Crystal record: Ni7Cu2 (C2/m)

This crystal was modelled from Pd7Cu2 (C2/m; itself a constructed crystal) by replacing Pd by Ni.

How was it computed?
Our DFT code relaxed the cell in r2SCAN, with our DFT code's soft PAW datasets, plane waves to 500 eV, Gaussian smearing of 0.1 eV. That geometry also served for PBEsol+SOC (VASP). A copy was also relaxed with PBEsol (our DFT code).

Computing times, on virtual CPUs of a shared AMD EPYC server
Method | k-points | One run
r2SCAN (our DFT code) | 9×9×6 | 2.2 min on 2 CPUs
PBEsol (our DFT code) | 9×9×6 | 83 s on 2 CPUs
PBEsol+SOC (VASP) | 9×9×6 | not given
r2SCAN (our DFT code, second run) | 9×9×6 | 67 s on 2 CPUs
HSE06 (our DFT code) | 9×9×6 | 2.7 min on 16 CPUs
PBEsol+DMFT (w2dynamics) | 10×6×10 | not given
One run is the wall time to compute the 9-atom cell from scratch, at fixed geometry with those k-points, plus any analysis of its bands, orbitals and charges, which differs between methods. DMFT's k-points and times are for primitive cells, which can have fewer atoms, and one run covers its bands and all the iterations of its loop.

r2SCAN tends to overstate a metal's moments. The density of states is a broadened average over interpolated bands, and can be 20% or more from the value at the Fermi level itself. Bulk Ni7Cu2 was computed with parallel spins. At its relaxed geometry under PBEsol, one antiparallel start ends within 15 meV per magnetic atom, so the true order is left open. That test may not hold for r2SCAN, which finds much larger moments.

Where are the atoms?
{"space_group": "C2/m (No. 12)", "abc_angstrom": [10.511, 3.501, 5.52], "angles": [90, 108.47, 90], "sites": [["Cu", "4i", 0.6668, 0, 0.0016], ["Ni", "2a", 0, 0, 0], ["Ni", "4i", 0.1092, 0, 0.6616], ["Ni", "4i", 0.2225, 0, 0.3398], ["Ni", "4i", 0.5552, 0, 0.3363]]}

What is known of its stability?
At 0 K, the machine-learned potential MACE-MPA-0 finds no imaginary vibration in a supercell of 72 atoms. In r2SCAN it is unstable against its elements.

What does the calculation predict?
Property | Method and value
Formation energy (eV/atom) | r2SCAN gives 0.042, PBEsol gives 0.029
Spin moment per atom (μB) | r2SCAN gives 0.50, PBEsol gives 0.40, PBEsol+SOC gives 0.39
Volume per atom (Å³) | r2SCAN gives 10.71, PBEsol gives 10.56
Density of states at E_F (states/eV per atom) | r2SCAN gives 1.08, PBEsol gives 1.49, PBEsol+SOC gives 1.50

It has no band gap in r2SCAN, and the states at the Fermi level are mainly Ni d. Dynamical mean-field theory (PBEsol+DMFT in w2dynamics; U = 8.5 eV and J = 0.93 eV on Ni d) describes the paramagnet at 600 K. Such results depend on U and J. The paramagnet is a Fermi liquid. It has a mass enhancement of 2.3 and no large unscreened d moment.